Relaxed structures: I4/mcm CuAl2(110) on Pnnm In4Se3(010)

5 cells of CuAl2(110) on 2 of In4Se3(010), with [1-13] along [001]; the film is strained by +1.9% and −2.2% in the plane and +0.2% along its normal. The learned potential PET-MAD placed the film on the substrate, for up to three pairs of terminations. DFT then relaxed up to 6 Å on each side of the interface, with the rest of the substrate held and the rest of the film rigid, and the same atoms of each slab alone.

The interface (60 Al, 30 Cu, 48 In and 36 Se atoms), relaxed in r2SCAN+rVV10:
174
Lattice="-8.1703 0 0 -4.0851 -12.3722 0 0 0 51.2" pbc="T T F"
Se -8.173 -4.223 6.603
Se -4.088 -4.223 6.603
In -8.172 -1.355 6.97
In -4.087 -1.355 6.97
In -6.132 -4.483 8.232
In -2.047 -4.483 8.232
Se -6.128 -1.929 9.276
Se -2.043 -1.929 9.276
In -6.12 -5.865 10.644
In -2.035 -5.865 10.644
Se -10.204 -10.628 11.129
Se -6.119 -10.628 11.129
In -8.171 -1.938 11.105
In -4.086 -1.938 11.105
Se -8.165 -4.492 11.892
Se -4.08 -4.492 11.892
In -10.215 -8.221 12.178
In -6.13 -8.221 12.178
In -8.159 -11.85 12.425
In -4.074 -11.85 12.425
Se -8.17 -8.053 13.932
Se -4.085 -8.053 13.932
In -6.128 -4.882 14.288
In -2.043 -4.882 14.288
Se -6.128 -1.928 14.296
Se -2.043 -1.928 14.296
In -8.17 -10.593 14.894
In -4.085 -10.593 14.894
In -8.17 -1.779 15.967
In -4.085 -1.779 15.967
Se -10.213 -10.444 16.565
Se -6.128 -10.444 16.565
In -10.213 -7.49 16.573
In -6.128 -7.49 16.573
Se -8.17 -4.319 16.929
Se -4.085 -4.319 16.929
In -8.17 -0.316 18.321
In -4.085 -0.316 18.321
In -6.128 -4.196 18.686
In -2.043 -4.196 18.686
Se -8.17 -7.907 18.959
Se -4.085 -7.907 18.959
Se -6.128 -1.721 19.624
Se -2.043 -1.721 19.624
In -8.17 -10.382 19.897
In -4.085 -10.382 19.897
In -10.213 -6.502 20.262
In -6.128 -6.502 20.262
Se -10.213 -10.506 21.654
Se -6.128 -10.506 21.654
Se -8.17 -4.258 22.018
Se -4.085 -4.258 22.018
In -8.17 -1.304 22.01
In -4.085 -1.304 22.01
In -10.213 -7.965 22.616
In -6.128 -7.965 22.616
In -6.128 -4.407 23.689
In -2.043 -4.407 23.689
In -8.17 -11.068 24.295
In -4.085 -11.068 24.295
Se -8.17 -8.114 24.287
Se -4.085 -8.114 24.287
Se -6.128 -1.867 24.651
Se -2.043 -1.867 24.651
In -6.145 -5.657 26.183
In -2.032 -5.672 26.181
In -4.084 -2.094 26.362
In -8.173 -2.048 26.392
Se -10.226 -10.556 26.713
Se -6.12 -10.524 26.655
Se -8.175 -4.397 27.5
Se -4.085 -4.419 27.495
In -8.145 -12.03 27.718
In -10.232 -8.03 27.7
In -6.117 -8.012 27.692
In -4.117 -12.002 27.83
Se -8.172 -8.149 29.488
Se -4.095 -7.937 29.481
In -4.126 -10.467 30.141
In -8.109 -10.77 30.161
Se -10.223 -10.827 31.785
In -4.144 -4.666 31.787
Se -6.109 -10.749 31.974
In -8.217 -6.755 32.122
Al -7.039 -9.001 33.468
Al -1.216 -0.236 33.464
Al -2.825 -7.001 33.566
Al -9.564 -4.666 33.618
Al -6.744 -4.593 33.625
Al -2.702 -2.366 33.587
Al -5.37 -2.297 33.564
Al -9.729 -9.282 33.708
Al -5.469 -6.902 33.673
Al -6.686 -0.054 33.663
Al -8.158 -2.275 34.913
Al -8.227 -12.209 35.026
Al -4.089 -4.667 34.954
Al -4.039 -9.557 35.136
Al -8.177 -7.102 35.189
Cu -4.117 -12.068 35.629
Cu -8.154 -9.678 35.608
Cu -10.214 -10.89 35.692
Cu -6.112 -8.396 35.706
Cu -2.05 -0.973 35.726
Cu -4.074 -7.124 35.83
Cu -2.051 -5.895 35.777
Cu -8.164 -4.661 35.761
Cu -6.128 -3.416 35.82
Cu -4.081 -2.237 35.782
Al -6.139 -10.874 36.463
Al -6.089 -5.869 36.501
Al -2.05 -3.446 36.495
Al -6.185 -0.984 36.528
Al -10.172 -8.385 36.552
Al -8.806 -10.905 37.83
Al -11.63 -10.845 37.839
Al -7.54 -8.389 37.843
Al -4.71 -8.435 37.874
Al -8.776 -5.976 37.872
Al -3.464 -5.855 37.898
Al -4.699 -3.472 37.901
Al -7.572 -3.358 37.873
Al -0.649 -0.973 37.852
Al -3.468 -0.919 37.864
Al -6.133 -10.86 39.217
Al -10.218 -8.386 39.217
Al -6.133 -5.912 39.217
Al -2.048 -3.437 39.217
Al -6.133 -0.963 39.217
Cu -4.089 -12.096 40.001
Cu -10.217 -10.858 39.979
Cu -8.175 -9.621 40.001
Cu -6.132 -8.384 39.979
Cu -4.089 -7.147 40.001
Cu -2.047 -5.91 39.979
Cu -8.175 -4.672 40.001
Cu -6.132 -3.435 39.979
Cu -4.089 -2.198 40.001
Cu -2.047 -0.961 39.979
Al -8.176 -12.096 40.745
Al -4.091 -9.621 40.745
Al -8.176 -7.147 40.745
Al -4.091 -4.673 40.745
Al -8.176 -2.198 40.745
Al -10.838 -12.118 42.08
Al -5.512 -12.078 42.08
Al -9.598 -9.603 42.08
Al -6.753 -9.644 42.08
Al -2.668 -7.169 42.08
Al -5.512 -7.129 42.08
Al -9.597 -4.654 42.08
Al -6.753 -4.695 42.08
Al -5.512 -2.18 42.08
Al -2.668 -2.221 42.08
Al -8.175 -12.098 43.47
Al -4.089 -9.624 43.47
Al -8.175 -7.149 43.47
Al -4.089 -4.675 43.47
Al -8.175 -2.2 43.47
Cu -4.09 -12.096 44.161
Cu -10.217 -10.862 44.21
Cu -8.175 -9.622 44.161
Cu -6.132 -8.387 44.21
Cu -4.09 -7.148 44.161
Cu -2.047 -5.913 44.21
Cu -8.175 -4.673 44.161
Cu -6.132 -3.438 44.21
Cu -4.09 -2.199 44.161
Cu -2.047 -0.964 44.21
Al -6.136 -10.861 44.635
Al -10.221 -8.387 44.635
Al -6.136 -5.912 44.635
Al -2.051 -3.438 44.635
Al -6.136 -0.964 44.635

The strained slab of I4/mcm CuAl2(110) alone (60 Al and 30 Cu atoms), relaxed in r2SCAN+rVV10:
90
Lattice="-8.1703 0 0 -4.0851 -12.3722 0 0 0 24" pbc="T T F"
Al -10.853 -12.141 6.465
Al -5.497 -12.077 6.465
Al -6.768 -9.666 6.465
Al -9.581 -9.602 6.465
Al -2.683 -7.192 6.465
Al -5.496 -7.128 6.465
Al -9.582 -4.653 6.465
Al -6.768 -4.717 6.465
Al -5.496 -2.179 6.465
Al -2.683 -2.243 6.465
Al -8.174 -12.109 7.667
Al -4.089 -9.634 7.666
Al -8.174 -7.16 7.667
Al -4.089 -4.685 7.667
Al -8.174 -2.211 7.667
Cu -4.089 -12.109 8.61
Cu -10.217 -10.872 8.636
Cu -8.174 -9.634 8.611
Cu -6.132 -8.397 8.636
Cu -4.089 -7.16 8.611
Cu -2.047 -5.923 8.636
Cu -8.174 -4.686 8.61
Cu -6.132 -3.448 8.636
Cu -4.089 -2.211 8.61
Cu -2.046 -0.974 8.636
Al -6.132 -10.872 9.288
Al -10.217 -8.397 9.288
Al -6.132 -5.923 9.288
Al -2.047 -3.448 9.288
Al -6.132 -0.974 9.288
Al -8.786 -10.916 10.726
Al -11.646 -10.827 10.726
Al -7.561 -8.353 10.726
Al -4.701 -8.442 10.726
Al -8.786 -5.967 10.726
Al -3.476 -5.878 10.726
Al -4.701 -3.493 10.726
Al -7.561 -3.404 10.726
Al -0.616 -1.019 10.726
Al -3.476 -0.929 10.726
Al -6.131 -10.873 12.072
Al -10.216 -8.399 12.072
Al -6.131 -5.925 12.072
Al -2.046 -3.45 12.072
Al -6.131 -0.976 12.072
Cu -10.215 -10.871 12.834
Cu -6.13 -8.397 12.834
Cu -2.045 -5.923 12.834
Cu -6.13 -3.448 12.834
Cu -2.045 -0.974 12.834
Cu -4.087 -12.109 12.856
Cu -8.172 -9.634 12.856
Cu -4.087 -7.16 12.856
Cu -8.172 -4.685 12.856
Cu -4.087 -2.211 12.856
Al -8.174 -12.109 13.6
Al -4.089 -9.634 13.6
Al -8.174 -7.16 13.6
Al -4.089 -4.686 13.6
Al -8.174 -2.211 13.6
Al -10.836 -12.131 14.935
Al -5.51 -12.091 14.935
Al -6.751 -9.657 14.935
Al -9.595 -9.616 14.935
Al -2.666 -7.182 14.935
Al -5.51 -7.142 14.935
Al -9.595 -4.667 14.935
Al -6.751 -4.708 14.935
Al -5.51 -2.193 14.935
Al -2.666 -2.234 14.935
Al -8.172 -12.111 16.325
Al -4.087 -9.637 16.325
Al -8.172 -7.162 16.325
Al -4.087 -4.688 16.325
Al -8.172 -2.213 16.325
Cu -4.088 -12.109 17.016
Cu -8.173 -9.635 17.016
Cu -4.088 -7.161 17.016
Cu -8.173 -4.686 17.016
Cu -4.088 -2.212 17.016
Cu -10.215 -10.875 17.065
Cu -6.13 -8.4 17.065
Cu -2.045 -5.926 17.065
Cu -6.13 -3.451 17.065
Cu -2.045 -0.977 17.065
Al -6.134 -10.874 17.49
Al -10.219 -8.4 17.49
Al -6.134 -5.925 17.49
Al -2.049 -3.451 17.49
Al -6.134 -0.976 17.49

The interface (60 Al, 30 Cu, 48 In and 36 Se atoms), relaxed in r2SCAN+rVV10:
174
Lattice="-8.1703 0 0 -4.0851 -12.3722 0 0 0 51.2" pbc="T T F"
Se -8.173 -4.223 6.504
Se -4.088 -4.223 6.504
In -8.172 -1.355 6.871
In -4.087 -1.355 6.871
In -6.132 -4.483 8.133
In -2.047 -4.483 8.133
Se -6.128 -1.929 9.177
Se -2.043 -1.929 9.177
In -6.12 -5.865 10.545
In -2.035 -5.865 10.545
Se -10.204 -10.628 11.029
Se -6.119 -10.628 11.029
In -8.171 -1.938 11.006
In -4.086 -1.938 11.006
Se -8.165 -4.492 11.792
Se -4.08 -4.492 11.792
In -10.215 -8.221 12.078
In -6.13 -8.221 12.078
In -8.159 -11.85 12.326
In -4.074 -11.85 12.326
Se -8.17 -8.053 13.832
Se -4.085 -8.053 13.832
In -6.128 -4.882 14.189
In -2.043 -4.882 14.189
Se -6.128 -1.928 14.197
Se -2.043 -1.928 14.197
In -8.17 -10.593 14.794
In -4.085 -10.593 14.794
In -8.17 -1.779 15.867
In -4.085 -1.779 15.867
Se -10.213 -10.444 16.465
Se -6.128 -10.444 16.465
In -10.213 -7.49 16.473
In -6.128 -7.49 16.473
Se -8.17 -4.319 16.83
Se -4.085 -4.319 16.83
In -8.17 -0.316 18.221
In -4.085 -0.316 18.221
In -6.128 -4.196 18.587
In -2.043 -4.196 18.587
Se -8.17 -7.907 18.86
Se -4.085 -7.907 18.86
Se -6.128 -1.721 19.524
Se -2.043 -1.721 19.524
In -8.17 -10.382 19.797
In -4.085 -10.382 19.797
In -10.213 -6.502 20.163
In -6.128 -6.502 20.163
Se -10.213 -10.506 21.554
Se -6.128 -10.506 21.554
Se -8.17 -4.258 21.919
Se -4.085 -4.258 21.919
In -8.17 -1.304 21.911
In -4.085 -1.304 21.911
In -10.213 -7.965 22.517
In -6.128 -7.965 22.517
In -6.128 -4.407 23.59
In -2.043 -4.407 23.59
In -8.17 -11.068 24.195
In -4.085 -11.068 24.195
Se -8.17 -8.114 24.188
Se -4.085 -8.114 24.188
Se -6.128 -1.867 24.552
Se -2.043 -1.867 24.552
In -6.126 -5.662 26.084
In -2.039 -5.662 26.092
In -8.168 -2.062 26.275
In -4.087 -2.062 26.275
Se -10.216 -10.502 26.553
Se -6.136 -10.539 26.579
Se -8.166 -4.4 27.399
Se -4.085 -4.397 27.401
In -10.243 -8.005 27.634
In -6.092 -8.021 27.585
In -8.203 -12 27.653
In -4.067 -12 27.651
Se -8.134 -8.08 29.366
Se -4.108 -7.99 29.407
In -4.107 -10.559 29.989
In -8.186 -10.651 30.055
Se -6.107 -11.12 31.657
Se -10.266 -10.531 31.715
In -8.102 -6.307 31.914
In -3.957 -3.687 31.955
Al -6.246 -4.681 33.384
Al -10.257 -12.166 33.536
Al -6.221 -9.555 33.542
Al -10.296 -7.094 33.539
Al -2.115 -2.224 33.588
Cu -6.202 -12.115 34.094
Cu -10.289 -9.589 34.079
Cu -6.224 -7.111 34.074
Cu -4.176 -5.872 34.107
Cu -2.115 -4.669 34.106
Cu -6.172 -2.247 34.077
Cu -8.242 -8.345 34.181
Cu -8.236 -3.452 34.158
Cu -4.163 -0.993 34.199
Cu -4.155 -10.858 34.289
Al -4.178 -8.343 34.814
Al -8.21 -0.986 34.819
Al -8.24 -10.852 34.915
Al -8.241 -5.872 34.989
Al -4.181 -3.468 34.988
Al -9.645 -8.332 36.25
Al -5.564 -5.894 36.235
Al -2.749 -5.924 36.246
Al -10.852 -10.907 36.255
Al -5.626 -10.81 36.263
Al -6.84 -8.373 36.28
Al -6.835 -3.468 36.252
Al -1.496 -3.428 36.262
Al -5.568 -0.98 36.284
Al -2.756 -1.011 36.263
Al -4.159 -8.387 37.537
Al -8.24 -10.864 37.605
Al -8.232 -5.909 37.646
Al -8.238 -0.965 37.553
Al -4.162 -3.448 37.652
Cu -6.192 -12.112 38.389
Cu -4.153 -10.862 38.358
Cu -10.289 -9.612 38.383
Cu -8.235 -8.385 38.402
Cu -6.187 -7.152 38.419
Cu -4.153 -5.925 38.371
Cu -2.115 -4.682 38.417
Cu -8.249 -3.434 38.376
Cu -6.211 -2.205 38.42
Cu -4.161 -0.971 38.399
Al -10.283 -12.102 39.193
Al -6.198 -9.628 39.193
Al -10.283 -7.153 39.193
Al -6.198 -4.679 39.193
Al -2.113 -2.204 39.193
Al -7.631 -12.057 40.516
Al -4.77 -12.139 40.517
Al -8.855 -9.665 40.517
Al -3.546 -9.583 40.516
Al -4.77 -7.19 40.517
Al -7.631 -7.108 40.516
Al -8.855 -4.716 40.517
Al -3.546 -4.634 40.516
Al -7.631 -2.16 40.516
Al -4.77 -2.241 40.517
Al -10.288 -12.101 41.916
Al -6.203 -9.626 41.916
Al -10.288 -7.152 41.916
Al -6.203 -4.677 41.916
Al -2.118 -2.203 41.916
Cu -6.2 -12.098 42.603
Cu -4.157 -10.862 42.624
Cu -10.285 -9.624 42.603
Cu -8.243 -8.388 42.624
Cu -6.2 -7.15 42.603
Cu -4.157 -5.913 42.624
Cu -2.115 -4.675 42.603
Cu -8.243 -3.439 42.624
Cu -6.2 -2.201 42.603
Cu -4.157 -0.964 42.624
Al -8.244 -10.863 43.52
Al -4.159 -8.389 43.52
Al -8.244 -5.914 43.52
Al -4.159 -3.44 43.52
Al -8.244 -0.966 43.52
Al -10.923 -10.883 44.754
Al -5.562 -10.844 44.754
Al -9.647 -8.37 44.754
Al -6.837 -8.409 44.754
Al -5.562 -5.895 44.754
Al -2.752 -5.934 44.754
Al -6.838 -3.46 44.754
Al -1.477 -3.421 44.754
Al -2.752 -0.985 44.754
Al -5.562 -0.946 44.754

The strained slab of I4/mcm CuAl2(110) alone (60 Al and 30 Cu atoms), relaxed in r2SCAN+rVV10:
90
Lattice="-8.1703 0 0 -4.0851 -12.3722 0 0 0 24" pbc="T T F"
Al -10.292 -12.096 6.345
Al -6.207 -9.621 6.345
Al -10.292 -7.147 6.344
Al -6.207 -4.672 6.345
Al -2.122 -2.198 6.344
Cu -6.207 -12.095 6.865
Cu -4.164 -10.858 6.915
Cu -10.292 -9.621 6.865
Cu -8.249 -8.384 6.914
Cu -6.207 -7.147 6.865
Cu -4.164 -5.909 6.914
Cu -2.122 -4.672 6.865
Cu -8.249 -3.435 6.914
Cu -6.207 -2.198 6.865
Cu -4.164 -0.96 6.914
Al -8.249 -10.858 7.609
Al -4.164 -8.384 7.609
Al -8.249 -5.91 7.609
Al -4.164 -3.435 7.609
Al -8.249 -0.961 7.609
Al -10.912 -10.882 9.004
Al -5.587 -10.834 9.005
Al -9.672 -8.36 9.004
Al -6.827 -8.408 9.004
Al -5.587 -5.885 9.004
Al -2.742 -5.933 9.004
Al -6.827 -3.459 9.004
Al -1.501 -3.411 9.004
Al -2.742 -0.984 9.004
Al -5.587 -0.936 9.004
Al -8.249 -10.858 10.346
Al -4.164 -8.384 10.346
Al -8.249 -5.909 10.346
Al -4.164 -3.435 10.346
Al -8.249 -0.96 10.346
Cu -4.164 -10.858 11.115
Cu -8.249 -8.384 11.115
Cu -4.164 -5.91 11.115
Cu -8.249 -3.435 11.115
Cu -4.164 -0.961 11.115
Cu -6.207 -12.095 11.15
Cu -10.292 -9.621 11.15
Cu -6.207 -7.146 11.15
Cu -2.122 -4.672 11.15
Cu -6.207 -2.198 11.15
Al -10.292 -12.096 11.928
Al -6.207 -9.622 11.928
Al -10.292 -7.147 11.928
Al -6.207 -4.673 11.928
Al -2.122 -2.199 11.928
Al -7.639 -12.052 13.251
Al -4.779 -12.133 13.252
Al -8.864 -9.659 13.252
Al -3.554 -9.577 13.251
Al -4.779 -7.185 13.252
Al -7.639 -7.103 13.251
Al -8.864 -4.71 13.252
Al -3.554 -4.628 13.251
Al -7.639 -2.154 13.251
Al -4.779 -2.236 13.252
Al -10.296 -12.095 14.65
Al -6.211 -9.62 14.65
Al -10.296 -7.146 14.65
Al -6.211 -4.671 14.65
Al -2.126 -2.197 14.65
Cu -6.208 -12.093 15.337
Cu -10.293 -9.618 15.337
Cu -6.208 -7.144 15.337
Cu -2.123 -4.669 15.337
Cu -6.208 -2.195 15.337
Cu -4.166 -10.856 15.358
Cu -8.251 -8.382 15.358
Cu -4.166 -5.908 15.358
Cu -8.251 -3.433 15.358
Cu -4.166 -0.959 15.358
Al -8.253 -10.857 16.255
Al -4.168 -8.383 16.255
Al -8.253 -5.909 16.255
Al -4.168 -3.434 16.255
Al -8.253 -0.96 16.255
Al -10.931 -10.877 17.489
Al -5.57 -10.838 17.488
Al -9.656 -8.364 17.488
Al -6.846 -8.403 17.489
Al -5.57 -5.889 17.488
Al -2.761 -5.928 17.489
Al -6.846 -3.454 17.489
Al -1.485 -3.415 17.488
Al -2.761 -0.98 17.489
Al -5.57 -0.94 17.488
